Relaxed structures: Fm-3m NiO(100) on F-43m LiAlGe(110)

3 cells of NiO(100) on 2 of LiAlGe(110), with [01-1] along [001]; the film is strained by +1.5% and −4.5% in the plane and +0.9% along its normal. The learned potential PET-MAD placed the film on the substrate, for up to three pairs of terminations. DFT then relaxed up to 6 Å on each side of the interface, with the rest of the substrate held and the rest of the film rigid, and the same atoms of each slab alone.

The interface (22 Al, 22 Ge, 22 Li, 54 Ni and 54 O atoms), relaxed in r2SCAN+rVV10:
174
Lattice="0 5.9513 0 -8.4164 0 0 0 0 56" pbc="T T F"
Li -4.209 5.789 7.404
Li -0.001 5.789 7.404
Ge -6.313 1.437 7.625
Ge -2.105 1.437 7.625
Al -4.209 2.587 8.184
Al 0 2.587 8.184
Al -6.312 0.063 9.769
Al -2.104 0.063 9.769
Ge -4.208 4.513 9.811
Ge 0 4.513 9.811
Li -6.312 3.006 9.87
Li -2.104 3.006 9.87
Al -4.208 2.965 11.927
Al 0 2.965 11.927
Li -4.208 5.945 11.937
Li 0.001 5.945 11.937
Ge -6.312 1.478 11.954
Ge -2.104 1.478 11.954
Al -6.312 0 14.037
Al -2.104 0 14.037
Li -6.312 2.976 14.037
Li -2.104 2.976 14.037
Ge -4.208 4.463 14.037
Ge 0 4.463 14.037
Li -4.208 0 16.141
Li 0 0 16.141
Ge -6.312 1.488 16.141
Ge -2.104 1.488 16.141
Al -4.208 2.976 16.141
Al 0 2.976 16.141
Al -6.312 0 18.245
Al -2.104 0 18.245
Li -6.312 2.976 18.245
Li -2.104 2.976 18.245
Ge -4.208 4.463 18.245
Ge 0 4.463 18.245
Li -4.208 0 20.349
Li 0 0 20.349
Ge -6.312 1.488 20.349
Ge -2.104 1.488 20.349
Al -4.208 2.976 20.349
Al 0 2.976 20.349
Al -6.312 0 22.453
Al -2.104 0 22.453
Li -6.312 2.976 22.453
Li -2.104 2.976 22.453
Ge -4.208 4.463 22.453
Ge 0 4.463 22.453
Ge -6.313 1.492 24.587
Ge -2.105 1.487 24.585
Al -4.21 2.976 24.597
Al 0 2.976 24.597
Li -8.412 5.931 24.605
Li -4.215 5.932 24.604
Li -6.314 3.011 26.666
Li -2.106 3.041 26.656
Al -6.313 0.058 26.782
Al -2.106 0.055 26.766
Ge -8.407 4.546 26.795
Ge -4.221 4.547 26.792
Al -8.372 2.697 28.512
Al -4.258 2.701 28.511
Ge -2.109 1.57 28.847
Ge -6.313 1.394 28.995
Li -3.865 5.743 29.593
Li -0.372 5.735 29.597
Ni -2.123 1.185 31.403
O -3.561 5.599 31.478
O -0.685 5.598 31.48
Ni -7.675 1.193 31.595
Ni -4.991 1.192 31.587
Ni -2.124 4.102 31.612
O -3.55 2.664 31.652
O -0.697 2.664 31.656
Ni -7.709 4.122 31.696
Ni -4.955 4.122 31.694
O -6.333 5.598 31.739
O -6.332 2.681 31.8
O -2.124 1.144 33.663
O -7.75 1.152 33.72
O -4.914 1.153 33.719
Ni -3.517 2.636 33.7
Ni -0.731 2.637 33.702
O -2.124 4.154 33.676
Ni -6.332 5.629 33.745
Ni -3.523 5.636 33.662
Ni -0.725 5.636 33.664
Ni -6.332 2.646 33.78
O -7.755 4.142 33.752
O -4.909 4.142 33.751
Ni -7.743 1.154 35.814
Ni -4.922 1.154 35.813
Ni -2.124 1.153 35.789
O -6.332 2.642 35.837
O -3.52 2.645 35.81
O -0.728 2.645 35.811
Ni -7.742 4.135 35.821
Ni -4.922 4.135 35.82
Ni -2.124 4.135 35.796
O -6.332 5.622 35.832
O -3.521 5.62 35.8
O -0.727 5.62 35.8
O -7.735 1.149 37.904
O -4.929 1.149 37.904
O -2.124 1.149 37.904
Ni -6.332 2.636 37.904
Ni -3.527 2.636 37.904
Ni -0.721 2.636 37.904
O -7.735 4.124 37.904
O -4.929 4.124 37.904
O -2.124 4.124 37.904
Ni -6.332 5.612 37.904
Ni -3.527 5.612 37.904
Ni -0.721 5.612 37.904
Ni -7.735 1.143 39.997
Ni -4.929 1.143 39.997
Ni -2.124 1.143 39.997
O -6.332 2.631 39.997
O -3.527 2.631 39.997
O -0.721 2.631 39.997
Ni -7.735 4.119 39.997
Ni -4.929 4.119 39.997
Ni -2.124 4.119 39.997
O -6.332 5.607 39.997
O -3.527 5.607 39.997
O -0.721 5.607 39.997
O -7.735 1.138 42.09
O -4.929 1.138 42.09
O -2.124 1.138 42.09
Ni -6.332 2.626 42.09
Ni -3.527 2.626 42.09
Ni -0.721 2.626 42.09
O -7.735 4.114 42.09
O -4.929 4.114 42.09
O -2.124 4.114 42.09
Ni -6.332 5.602 42.09
Ni -3.527 5.602 42.09
Ni -0.721 5.602 42.09
Ni -7.736 1.139 44.214
Ni -4.93 1.139 44.214
Ni -2.125 1.139 44.214
O -6.334 2.627 44.195
O -3.528 2.627 44.195
O -0.723 2.627 44.195
Ni -7.736 4.115 44.214
Ni -4.931 4.115 44.214
Ni -2.125 4.115 44.214
O -6.333 5.603 44.195
O -3.528 5.603 44.195
O -0.722 5.603 44.195
O -7.738 1.139 46.311
O -4.933 1.139 46.311
O -2.127 1.139 46.311
Ni -6.335 2.627 46.331
Ni -3.529 2.627 46.331
Ni -0.724 2.627 46.331
O -7.737 4.115 46.313
O -4.932 4.115 46.313
O -2.127 4.115 46.313
Ni -6.335 5.603 46.331
Ni -3.53 5.603 46.331
Ni -0.724 5.603 46.331
Ni -7.738 1.139 48.445
Ni -4.932 1.139 48.445
Ni -2.127 1.139 48.445
Ni -7.738 4.115 48.446
Ni -4.932 4.115 48.446
Ni -2.127 4.115 48.446
O -6.335 2.627 48.456
O -3.53 2.627 48.456
O -0.725 2.627 48.456
O -6.335 5.603 48.456
O -3.529 5.603 48.456
O -0.724 5.603 48.456

The strained slab of Fm-3m NiO(100) alone (54 Ni and 54 O atoms), relaxed in r2SCAN+rVV10:
108
Lattice="0 5.9513 0 -8.4164 0 0 0 0 30.24" pbc="T T F"
O -6.333 2.676 6.74
O -3.527 2.676 6.74
O -0.722 2.676 6.74
O -6.333 5.652 6.739
O -3.527 5.652 6.74
O -0.722 5.651 6.739
Ni -7.736 1.191 6.752
Ni -4.93 1.191 6.752
Ni -2.125 1.192 6.752
Ni -7.735 4.167 6.752
Ni -4.93 4.167 6.752
Ni -2.125 4.167 6.752
O -7.735 1.178 8.824
O -4.929 1.178 8.824
O -2.124 1.178 8.824
Ni -6.332 2.667 8.809
Ni -3.527 2.667 8.809
Ni -0.721 2.667 8.809
O -7.735 4.153 8.824
O -4.929 4.153 8.824
O -2.124 4.153 8.824
Ni -6.332 5.643 8.809
Ni -3.527 5.643 8.809
Ni -0.721 5.643 8.809
Ni -7.734 1.179 10.921
Ni -4.928 1.179 10.921
Ni -2.123 1.179 10.921
O -6.331 2.667 10.925
O -3.526 2.667 10.925
O -0.72 2.667 10.925
Ni -7.734 4.154 10.921
Ni -4.929 4.154 10.921
Ni -2.123 4.154 10.921
O -6.331 5.643 10.925
O -3.526 5.643 10.925
O -0.72 5.643 10.925
O -7.733 1.179 13.028
O -4.928 1.179 13.028
O -2.122 1.179 13.028
Ni -6.33 2.667 13.028
Ni -3.525 2.667 13.028
Ni -0.72 2.667 13.028
O -7.733 4.155 13.028
O -4.928 4.155 13.028
O -2.122 4.155 13.028
Ni -6.33 5.643 13.028
Ni -3.525 5.643 13.028
Ni -0.72 5.643 13.028
Ni -7.733 1.174 15.121
Ni -4.928 1.174 15.121
Ni -2.122 1.174 15.121
O -6.33 2.662 15.121
O -3.525 2.662 15.121
O -0.72 2.662 15.121
Ni -7.733 4.15 15.121
Ni -4.928 4.15 15.121
Ni -2.122 4.15 15.121
O -6.33 5.637 15.121
O -3.525 5.637 15.121
O -0.72 5.637 15.121
O -7.733 1.169 17.214
O -4.928 1.169 17.214
O -2.122 1.169 17.214
Ni -6.33 2.657 17.214
Ni -3.525 2.657 17.214
Ni -0.72 2.657 17.214
O -7.733 4.144 17.214
O -4.928 4.144 17.214
O -2.122 4.144 17.214
Ni -6.33 5.632 17.214
Ni -3.525 5.632 17.214
Ni -0.72 5.632 17.214
Ni -7.734 1.17 19.338
Ni -4.929 1.17 19.338
Ni -2.123 1.17 19.338
O -6.332 2.657 19.319
O -3.527 2.657 19.319
O -0.721 2.657 19.319
Ni -7.734 4.145 19.338
Ni -4.929 4.145 19.338
Ni -2.123 4.145 19.338
O -6.331 5.633 19.319
O -3.526 5.633 19.319
O -0.721 5.633 19.319
O -7.737 1.17 21.435
O -4.931 1.17 21.435
O -2.126 1.17 21.435
O -7.736 4.145 21.437
O -4.93 4.145 21.437
O -2.125 4.145 21.437
Ni -6.333 2.658 21.455
Ni -3.528 2.658 21.455
Ni -0.722 2.658 21.455
Ni -6.333 5.633 21.455
Ni -3.528 5.633 21.455
Ni -0.723 5.633 21.455
Ni -7.736 1.17 23.569
Ni -4.931 1.17 23.569
Ni -2.125 1.17 23.569
O -6.334 2.658 23.581
O -3.528 2.658 23.581
O -0.723 2.658 23.581
Ni -7.736 4.146 23.57
Ni -4.931 4.146 23.57
Ni -2.125 4.146 23.57
O -6.333 5.634 23.58
O -3.528 5.634 23.58
O -0.723 5.634 23.58
